Relaxed point defects in InLiNa4O4 (Pmmn)

Each is one defect in a periodic cell, named by the atoms that it adds and removes. Nearby atoms may have rearranged, and its site needn't be the most stable one. Unless it was free, the lattice is the bulk crystal's, which may come from another functional.

One interstitial H atom (HIn8Li8Na32O32, charge +1), loosely relaxed in r2SCAN:
81
Lattice="0 0 -10.8109 7.3648 7.0944 -5.4054 7.3648 -7.0944 -5.4054" pbc="T T T"
O 11.12 -1.785 -18.875
O 11.059 1.778 -18.888
Li 12.618 1.781 -17.572
Na 10.642 -3.599 -17.548
Na 10.583 -0.003 -17.504
Na 10.584 3.561 -17.504
O 12.879 0.026 -16.729
O 9.183 -3.474 -15.758
O 9.217 -0.004 -15.642
O 9.219 3.574 -15.646
Na 7.031 -3.111 -15.084
Na 7.022 6.729 -15.058
In 9.201 -5.306 -14.858
Na 14.305 -0.086 -14.931
Na 6.927 0.021 -14.852
Na 11.506 -0.022 -14.878
Na 6.936 3.573 -14.855
In 9.227 1.787 -14.576
Li 9.294 -1.667 -14.541
H 6.458 -5.282 -14.236
O 7.281 -5.311 -13.717
O 3.759 -1.755 -13.468
O 11.083 -1.758 -13.46
O 7.438 1.793 -13.486
O 11.029 1.787 -13.515
O 7.348 -1.727 -13.42
O 7.346 5.31 -13.421
In 5.535 -1.748 -12.368
In 5.532 5.314 -12.37
Li 5.584 1.784 -12.328
Na 7.779 -3.596 -12.147
Na 10.627 -3.608 -12.11
Na 3.279 0.062 -12.14
Na 7.821 0.076 -12.056
Na 10.641 0.082 -12.072
Na 7.82 3.508 -12.055
Na 10.635 3.492 -12.072
O 5.521 -3.558 -11.327
O 5.529 0.035 -11.29
O 12.911 0.01 -11.318
O 5.526 3.533 -11.291
O 9.184 -3.535 -10.323
O 1.817 -0.047 -10.348
O 9.237 0.003 -10.233
O 9.234 3.551 -10.232
Na 4.139 -3.498 -9.476
Na 6.942 -3.468 -9.53
Na 4.103 -0.052 -9.486
Na 11.498 -0.067 -9.475
Na 6.959 -0.026 -9.467
Na 4.1 3.633 -9.487
Na 6.951 3.568 -9.467
In 9.183 -5.321 -9.251
Li 9.204 -1.766 -9.242
In 9.247 1.776 -9.15
Li 9.195 5.314 -9.241
Li 1.923 -1.839 -9.144
O 7.373 -5.321 -8.194
O 3.43 1.785 -8.167
O 3.718 -1.766 -8.059
O 7.317 -1.767 -8.069
O 7.452 1.773 -8.063
O 7.314 5.312 -8.069
Li 5.53 -5.313 -7.012
In 5.521 -1.761 -7.003
In 5.522 5.32 -6.995
Li 5.689 1.776 -6.852
Na 7.791 -3.616 -6.799
Na 7.821 0.016 -6.665
Na 0.402 0.077 -6.732
Na 3.255 0.074 -6.708
Na 7.817 3.531 -6.665
O 5.545 -3.542 -5.913
O 5.541 0.018 -5.907
O 5.542 3.539 -5.906
O 1.816 -0.014 -4.917
Na 4.134 -3.477 -4.068
Na 4.09 -0.057 -4.111
Na 4.097 3.602 -4.105
O 3.599 1.776 -2.755
Na 0.429 0.068 -1.391

One interstitial H atom (HIn8Li8Na32O32, charge -1), loosely relaxed in r2SCAN:
81
Lattice="0 0 -10.8109 7.3648 7.0944 -5.4054 7.3648 -7.0944 -5.4054" pbc="T T T"
Na 14.3 -0.08 -20.336
O 11.1 -1.774 -18.862
In 12.889 -1.769 -17.744
Na 10.579 3.533 -17.561
Na 10.643 -3.638 -17.536
Na 10.644 0.093 -17.536
O 12.888 0.086 -16.801
O 9.195 -3.542 -15.733
O 9.194 -0.006 -15.733
O 9.229 3.556 -15.676
Na 6.941 -3.492 -14.947
Na 11.443 -0.16 -14.885
Na 14.331 -0.157 -14.888
Na 6.941 -0.054 -14.948
Na 6.935 3.627 -14.932
In 9.219 -5.303 -14.631
In 9.219 1.756 -14.632
Li 9.18 -1.773 -14.532
O 7.416 -5.298 -13.572
O 7.415 1.753 -13.574
O 11.013 1.763 -13.561
O 3.764 -1.771 -13.528
O 7.284 -1.773 -13.523
O 7.312 5.32 -13.462
O 10.744 -1.775 -13.278
In 12.884 -1.772 -12.661
Li 5.527 -5.29 -12.412
In 5.524 -1.771 -12.424
Li 5.526 1.747 -12.415
Li 12.891 1.733 -12.439
Na 3.215 0.019 -12.152
Na 7.839 -3.558 -12.148
Na 10.629 -3.624 -12.059
Na 7.839 0.014 -12.149
Na 10.628 0.076 -12.058
Na 7.769 3.463 -12.127
Na 10.62 3.495 -12.149
O 12.889 -0.037 -11.412
O 5.523 3.466 -11.4
O 5.526 -3.547 -11.349
O 5.526 0.005 -11.348
O 9.184 -3.537 -10.265
O 1.865 -0.011 -10.269
O 9.184 -0.01 -10.265
O 9.218 3.556 -10.328
Na 4.116 -3.51 -9.534
Na 6.93 -3.515 -9.526
Na 11.481 -0.086 -9.524
Na 4.116 -0.038 -9.533
Na 6.93 -0.032 -9.526
Na 4.08 3.707 -9.481
Na 6.965 3.706 -9.484
Li 1.864 -1.774 -9.226
Li 9.177 -1.772 -9.226
In 9.198 1.794 -9.228
H 5.544 5.323 -9.179
O 7.404 -5.336 -8.154
O 3.65 1.786 -8.157
O 7.403 1.791 -8.155
O 11.005 1.797 -8.174
O 3.74 -1.774 -8.108
O 7.311 -1.773 -8.107
O 7.658 5.321 -7.88
In 5.526 -1.772 -7.02
Li 5.526 1.814 -7.034
Na 7.796 -3.602 -6.747
Na 0.403 0.086 -6.721
Na 3.255 0.054 -6.745
Na 7.797 0.057 -6.747
Na 7.783 3.479 -6.657
O 5.528 -3.564 -5.96
O 5.527 0.019 -5.96
O 5.524 3.587 -6.008
O 1.854 -0.009 -4.922
Na 4.11 -3.492 -4.144
Na 4.11 -0.052 -4.144
Na 4.116 3.634 -4.12
In 1.832 1.753 -3.824
Li 1.869 -1.772 -3.716
O 3.639 1.753 -2.769
Na 0.419 0.069 -1.251
